Relaxed surfaces of BaGe2O5 (Cmce)

Miller indices refer to the conventional cell with roughly a = 5.6 Å, b = 10.0 Å, c = 14.6 Å. A slab's termination, or an adsorbate's site, needn't be the most stable one. Unless it was free, the lattice is the bulk crystal's, which may come from another functional.

A (001) slab (8 Ba, 16 Ge and 40 O atoms), relaxed in r2SCAN with the first 32 atoms held:
64
Lattice="5.534 0 0 2.767 4.9337 0 0 0 42.2794" pbc="T T F"
Ba 5.534 3.34 15.112
O 1.417 0.907 15.295
O 4.117 0.907 15.295
O 2.767 3.3 15.406
Ge 5.534 0.058 15.974
Ge 2.767 1.713 16.559
O 2.767 0.073 17.368
O 1.384 2.436 17.534
O 4.151 2.436 17.534
O 5.534 0.073 17.7
Ge 5.534 1.713 18.508
Ge 2.767 0.058 19.094
O 5.534 3.3 19.662
O 1.35 0.907 19.773
O 4.184 0.907 19.773
Ba 2.767 3.34 19.955
Ba 5.534 1.594 22.324
O 4.117 4.027 22.507
O 6.951 4.027 22.507
O 2.767 1.634 22.618
Ge 5.534 4.875 23.186
Ge 2.767 3.221 23.771
O 2.767 4.86 24.58
O 4.151 2.497 24.746
O 6.918 2.497 24.746
O 5.534 4.86 24.912
Ge 5.534 3.221 25.72
Ge 2.767 4.875 26.306
O 5.534 1.634 26.874
O 4.184 4.027 26.985
O 6.884 4.027 26.985
Ba 2.767 1.594 27.167
Ba 5.534 1.644 8.059
O 4.125 4.09 8.115
O 6.943 4.09 8.115
O 2.767 1.669 8.211
Ge 5.534 4.925 8.817
Ge 2.767 3.278 9.322
O 2.767 4.903 10.193
O 4.154 2.537 10.33
O 6.914 2.537 10.33
O 5.534 4.916 10.549
Ge 5.534 3.256 11.328
Ge 2.767 4.9 11.92
O 5.534 1.665 12.485
O 4.182 4.046 12.604
O 6.886 4.046 12.604
Ba 2.767 1.621 12.784
Ba 5.534 3.312 29.495
O 1.415 0.888 29.676
O 4.119 0.888 29.676
O 2.767 3.269 29.794
Ge 5.534 0.033 30.359
Ge 2.767 1.677 30.952
O 2.767 0.018 31.73
O 1.387 2.397 31.949
O 4.147 2.397 31.949
O 5.534 0.031 32.086
Ge 5.534 1.656 32.958
Ge 2.767 0.009 33.463
O 5.534 3.265 34.068
O 1.358 0.844 34.165
O 4.176 0.844 34.165
Ba 2.767 3.29 34.22
